Relaxed structures from a DFT study of Co on Al's site in Al (Fm-3m)

They can include metastable forms and reference structures, such as a clean host or a free molecule. Learned potentials proposed many of the starting structures, and made any amorphous part.

A periodic cell (Al215Co), relaxed in r2SCAN:
216
Lattice="0 11.9864 11.9864 11.9864 0 11.9864 11.9864 11.9864 0" pbc="T T T"
Co 0 0 0
Al 1.933 1.933 0
Al 3.986 3.986 0
Al 5.993 5.993 0
Al 8 8 0
Al 10.053 10.053 0
Al 1.933 0 1.933
Al 0 1.933 1.933
Al 11.986 10.053 1.933
Al 10.053 11.986 1.933
Al 5.989 3.995 1.999
Al 3.995 5.989 1.999
Al 7.992 5.997 1.999
Al 5.997 7.992 1.999
Al 3.986 0 3.986
Al 5.989 1.999 3.995
Al 0 3.986 3.986
Al 3.988 3.988 3.988
Al 7.99 3.996 3.996
Al 1.999 5.989 3.995
Al 5.993 5.993 3.999
Al 9.987 5.997 3.995
Al 3.996 7.99 3.996
Al 7.998 7.998 3.988
Al 11.986 8 3.986
Al 5.997 9.987 3.995
Al 10.005 10.005 3.972
Al 13.968 10.005 3.972
Al 8 11.986 3.986
Al 11.986 11.986 4.012
Al 10.005 13.968 3.972
Al 13.968 13.968 3.972
Al 5.993 0 5.993
Al 3.995 1.999 5.989
Al 7.992 1.999 5.997
Al 1.999 3.995 5.989
Al 5.993 3.999 5.993
Al 9.987 3.995 5.997
Al 0 5.993 5.993
Al 3.999 5.993 5.993
Al 7.988 5.993 5.993
Al 11.986 5.993 5.993
Al 1.999 7.992 5.997
Al 5.993 7.988 5.993
Al 9.987 7.992 5.989
Al 3.995 9.987 5.997
Al 7.992 9.987 5.989
Al 11.986 9.987 5.994
Al 5.993 11.986 5.993
Al 9.987 11.986 5.994
Al 13.986 11.986 5.994
Al 11.986 13.986 5.994
Al 8 0 8
Al 5.997 1.999 7.992
Al 3.996 3.996 7.99
Al 7.998 3.988 7.998
Al 11.986 3.986 8
Al 1.999 5.997 7.992
Al 5.993 5.993 7.988
Al 9.987 5.989 7.992
Al 0 8 8
Al 3.988 7.998 7.998
Al 7.99 7.99 7.99
Al 11.986 7.988 7.988
Al 5.989 9.987 7.992
Al 9.988 9.988 7.988
Al 13.985 9.988 7.988
Al 3.986 11.986 8
Al 7.988 11.986 7.988
Al 11.986 11.986 7.99
Al 15.985 11.986 7.988
Al 9.988 13.985 7.988
Al 13.985 13.985 7.988
Al 11.986 15.985 7.988
Al 5.997 3.995 9.987
Al 10.005 3.972 10.005
Al 13.968 3.972 10.005
Al 3.995 5.997 9.987
Al 7.992 5.989 9.987
Al 11.986 5.994 9.987
Al 5.989 7.992 9.987
Al 9.988 7.988 9.988
Al 13.985 7.988 9.988
Al 3.972 10.005 10.005
Al 7.988 9.988 9.988
Al 11.986 9.987 9.987
Al 15.985 9.988 9.988
Al 20.001 10.005 10.005
Al 5.994 11.986 9.987
Al 9.987 11.986 9.987
Al 13.985 11.986 9.987
Al 17.979 11.986 9.987
Al 3.972 13.968 10.005
Al 7.988 13.985 9.988
Al 11.986 13.985 9.987
Al 15.985 13.985 9.988
Al 20.001 13.968 10.005
Al 9.988 15.985 9.988
Al 13.985 15.985 9.988
Al 11.986 17.979 9.987
Al 10.005 20.001 10.005
Al 13.968 20.001 10.005
Al 10.053 0 10.053
Al 11.986 1.933 10.053
Al 0 10.053 10.053
Al 1.933 11.986 10.053
Al 10.053 1.933 11.986
Al 8 3.986 11.986
Al 11.986 4.012 11.986
Al 5.993 5.993 11.986
Al 9.987 5.994 11.986
Al 13.986 5.994 11.986
Al 3.986 8 11.986
Al 7.988 7.988 11.986
Al 11.986 7.99 11.986
Al 15.985 7.988 11.986
Al 5.994 9.987 11.986
Al 9.987 9.987 11.986
Al 13.985 9.987 11.986
Al 17.979 9.987 11.986
Al 1.933 10.053 11.986
Al 4.012 11.986 11.986
Al 7.99 11.986 11.986
Al 11.986 11.986 11.986
Al 15.983 11.986 11.986
Al 19.961 11.986 11.986
Al 5.994 13.986 11.986
Al 9.987 13.985 11.986
Al 13.985 13.985 11.986
Al 17.979 13.986 11.986
Al 7.988 15.985 11.986
Al 11.986 15.983 11.986
Al 15.985 15.985 11.986
Al 9.987 17.979 11.986
Al 13.986 17.979 11.986
Al 11.986 19.961 11.986
Al 10.005 3.972 13.968
Al 13.968 3.972 13.968
Al 11.986 5.994 13.986
Al 9.988 7.988 13.985
Al 13.985 7.988 13.985
Al 3.972 10.005 13.968
Al 7.988 9.988 13.985
Al 11.986 9.987 13.985
Al 15.985 9.988 13.985
Al 20.001 10.005 13.968
Al 5.994 11.986 13.986
Al 9.987 11.986 13.985
Al 13.985 11.986 13.985
Al 17.979 11.986 13.986
Al 3.972 13.968 13.968
Al 7.988 13.985 13.985
Al 11.986 13.985 13.985
Al 15.985 13.985 13.985
Al 20.001 13.968 13.968
Al 9.988 15.985 13.985
Al 13.985 15.985 13.985
Al 17.983 15.981 13.986
Al 11.986 17.979 13.986
Al 15.981 17.983 13.986
Al 19.978 17.976 13.986
Al 10.005 20.001 13.968
Al 13.968 20.001 13.968
Al 17.976 19.978 13.986
Al 11.986 7.988 15.985
Al 9.988 9.988 15.985
Al 13.985 9.988 15.985
Al 7.988 11.986 15.985
Al 11.986 11.986 15.983
Al 15.985 11.986 15.985
Al 9.988 13.985 15.985
Al 13.985 13.985 15.985
Al 17.983 13.986 15.981
Al 11.986 15.985 15.985
Al 15.983 15.983 15.983
Al 19.985 15.975 15.975
Al 13.986 17.983 15.981
Al 17.98 17.98 15.985
Al 21.974 17.976 15.981
Al 15.975 19.985 15.975
Al 19.977 19.977 15.983
Al 17.976 21.974 15.981
Al 11.986 9.987 17.979
Al 9.987 11.986 17.979
Al 13.986 11.986 17.979
Al 11.986 13.986 17.979
Al 15.981 13.986 17.983
Al 19.978 13.986 17.976
Al 13.986 15.981 17.983
Al 17.98 15.985 17.98
Al 21.974 15.981 17.976
Al 15.985 17.98 17.98
Al 19.974 17.98 17.98
Al 13.986 19.978 17.976
Al 17.98 19.974 17.98
Al 21.974 19.978 17.983
Al 15.981 21.974 17.976
Al 19.978 21.974 17.983
Al 10.005 10.005 20.001
Al 13.968 10.005 20.001
Al 11.986 11.986 19.961
Al 10.005 13.968 20.001
Al 13.968 13.968 20.001
Al 17.976 13.986 19.978
Al 15.975 15.975 19.985
Al 19.977 15.983 19.977
Al 13.986 17.976 19.978
Al 17.98 17.98 19.974
Al 21.974 17.983 19.978
Al 15.983 19.977 19.977
Al 19.985 19.985 19.985
Al 17.983 21.974 19.978
Al 17.976 15.981 21.974
Al 15.981 17.976 21.974
Al 19.978 17.983 21.974
Al 17.983 19.978 21.974
